Relaxed structures: Hg0.3125Cd0.6875Se/Hg0.6875Cd0.3125Se on Zn0.25Cd0.75Se(001)

Each layer is strained to the substrate's lattice, and an alloy is one quasirandom cell.

Bulk Hg0.3125Cd0.6875Se, strained in its (001) plane (11 Cd, 5 Hg and 16 Se atoms), relaxed in r2SCAN+rVV10:
32
Lattice="8.4825 0 0 0 8.4825 0 0 0 12.6532" pbc="T T T"
Hg 0.002 4.245 0.793
Cd 4.237 4.243 0.791
Hg 0.003 8.479 0.791
Hg 4.239 8.477 0.788
Se 2.134 4.242 2.386
Se 6.347 4.255 2.376
Se 2.121 8.482 2.398
Se 6.363 8.47 2.389
Cd 2.119 2.125 3.959
Hg 6.36 2.125 3.969
Cd 2.121 6.357 3.964
Cd 6.362 6.358 3.969
Se 0 6.362 5.537
Se 4.242 6.362 5.538
Se 0.015 2.122 5.554
Se 4.223 2.121 5.556
Cd 4.246 4.247 7.117
Cd 8.478 4.247 7.117
Cd 4.245 8.478 7.118
Cd 8.479 8.478 7.117
Se 6.362 4.242 8.694
Se 2.121 4.26 8.681
Se 2.122 8.466 8.683
Se 6.362 8.481 8.695
Hg 2.125 2.122 10.268
Cd 6.359 2.12 10.266
Cd 2.126 6.363 10.276
Cd 6.358 6.361 10.27
Se 8.472 2.12 11.849
Se 4.242 6.345 11.848
Se 0 6.363 11.835
Se 4.255 2.132 11.86

Bulk Hg0.6875Cd0.3125Se, strained in its (001) plane (5 Cd, 11 Hg and 16 Se atoms), relaxed in r2SCAN+rVV10:
32
Lattice="8.4825 0 0 0 8.4825 0 0 0 12.7477" pbc="T T T"
Hg -0.001 4.245 0.785
Hg 4.243 4.246 0.784
Cd 4.24 8.479 0.789
Hg 8.48 8.48 0.787
Se 2.13 0 2.375
Se 6.349 0 2.377
Se 2.121 4.242 2.383
Se 6.363 4.242 2.387
Hg 2.124 2.118 3.984
Hg 6.358 2.118 3.985
Hg 2.124 6.364 3.983
Hg 6.358 6.365 3.984
Se -0.001 2.12 5.582
Se 4.241 2.129 5.594
Se 4.241 6.35 5.592
Se 8.481 6.363 5.579
Cd 4.245 4.24 7.179
Hg 8.479 4.243 7.184
Hg 4.245 8.48 7.18
Hg 8.479 8.482 7.182
Se 6.362 0 8.792
Se 6.345 4.242 8.779
Se 2.136 4.254 8.766
Se 2.121 8.469 8.778
Hg 2.128 2.123 10.358
Cd 6.359 2.126 10.353
Cd 2.125 6.357 10.362
Cd 6.357 6.358 10.358
Se 8.472 2.123 11.934
Se -0.001 6.361 11.922
Se 4.241 6.378 11.938
Se 4.257 2.108 11.951

A superlattice of the two layers (21 Cd, 27 Hg and 48 Se atoms), relaxed in r2SCAN:
96
Lattice="8.4825 0 0 0 8.4825 0 0 0 38.1014" pbc="T T T"
Hg 0.005 0 0.801
Hg 0.004 4.244 0.8
Cd 4.236 4.24 0.798
Hg 4.238 8.48 0.799
Se 2.121 0 2.412
Se 2.136 4.242 2.395
Se 6.348 4.254 2.38
Se 6.364 8.473 2.397
Cd 2.118 2.127 3.966
Hg 6.36 2.126 3.976
Cd 2.121 6.357 3.972
Cd 6.364 6.357 3.972
Se -0.001 6.361 5.541
Se 4.244 6.362 5.542
Se 0.015 2.123 5.56
Se 4.223 2.123 5.561
Cd 4.246 4.248 7.12
Cd 8.477 4.247 7.12
Cd 4.246 8.478 7.118
Cd 8.478 8.478 7.119
Se 6.361 4.241 8.694
Se 2.121 4.262 8.68
Se 2.122 8.466 8.682
Se 6.361 8.479 8.694
Hg 2.124 2.123 10.262
Cd 6.358 2.119 10.259
Cd 2.125 6.364 10.274
Cd 6.357 6.361 10.267
Se 8.47 2.122 11.842
Se 4.241 6.343 11.841
Se -0.001 6.361 11.829
Se 4.255 2.132 11.852
Cd 4.234 4.241 13.434
Hg 8.481 4.245 13.442
Hg 0.001 8.479 13.433
Hg 4.239 8.476 13.428
Se 2.134 4.243 15.028
Se 6.342 4.254 15.022
Se 2.121 8.481 15.036
Se 6.36 8.466 15.031
Cd 2.121 2.124 16.592
Hg 6.352 2.121 16.608
Cd 2.124 6.359 16.601
Cd 6.356 6.356 16.614
Se 0.011 2.122 18.179
Se 4.219 2.105 18.196
Se 0.001 6.361 18.168
Se 4.237 6.38 18.183
Hg 0.001 4.245 19.776
Hg 4.239 4.246 19.772
Hg 0 8.48 19.779
Cd 4.239 8.479 19.782
Se 2.131 -0.001 21.37
Se 6.35 0.001 21.364
Se 2.12 4.242 21.379
Se 6.361 4.241 21.372
Hg 2.123 2.118 22.974
Hg 6.358 2.118 22.971
Hg 2.123 6.365 22.975
Hg 6.357 6.365 22.969
Se 4.242 2.128 24.581
Se 8.481 2.12 24.57
Se 4.243 6.349 24.58
Se 8.479 6.364 24.567
Hg 8.479 0 26.168
Cd 4.247 4.238 26.163
Hg 8.48 4.243 26.171
Hg 4.246 8.479 26.165
Se 2.138 4.254 27.75
Se 6.362 0 27.777
Se 6.346 4.242 27.762
Se 2.121 8.467 27.763
Hg 2.13 2.122 29.34
Cd 6.36 2.127 29.332
Cd 2.126 6.354 29.345
Cd 6.357 6.357 29.338
Se 4.26 2.107 30.932
Se 8.472 2.123 30.914
Se 4.243 6.379 30.918
Se 8.482 6.361 30.901
Hg 0 4.245 32.511
Hg 4.245 4.246 32.508
Cd 4.241 8.479 32.516
Hg 8.48 8.48 32.513
Se 2.131 0.001 34.098
Se 6.35 0.001 34.104
Se 2.123 4.242 34.106
Se 6.364 4.243 34.113
Hg 2.125 2.119 35.705
Hg 6.359 2.119 35.71
Hg 2.126 6.365 35.702
Hg 6.359 6.366 35.709
Se 0.003 2.12 37.303
Se 4.24 2.129 37.317
Se 0.004 6.365 37.3
Se 4.239 6.35 37.315
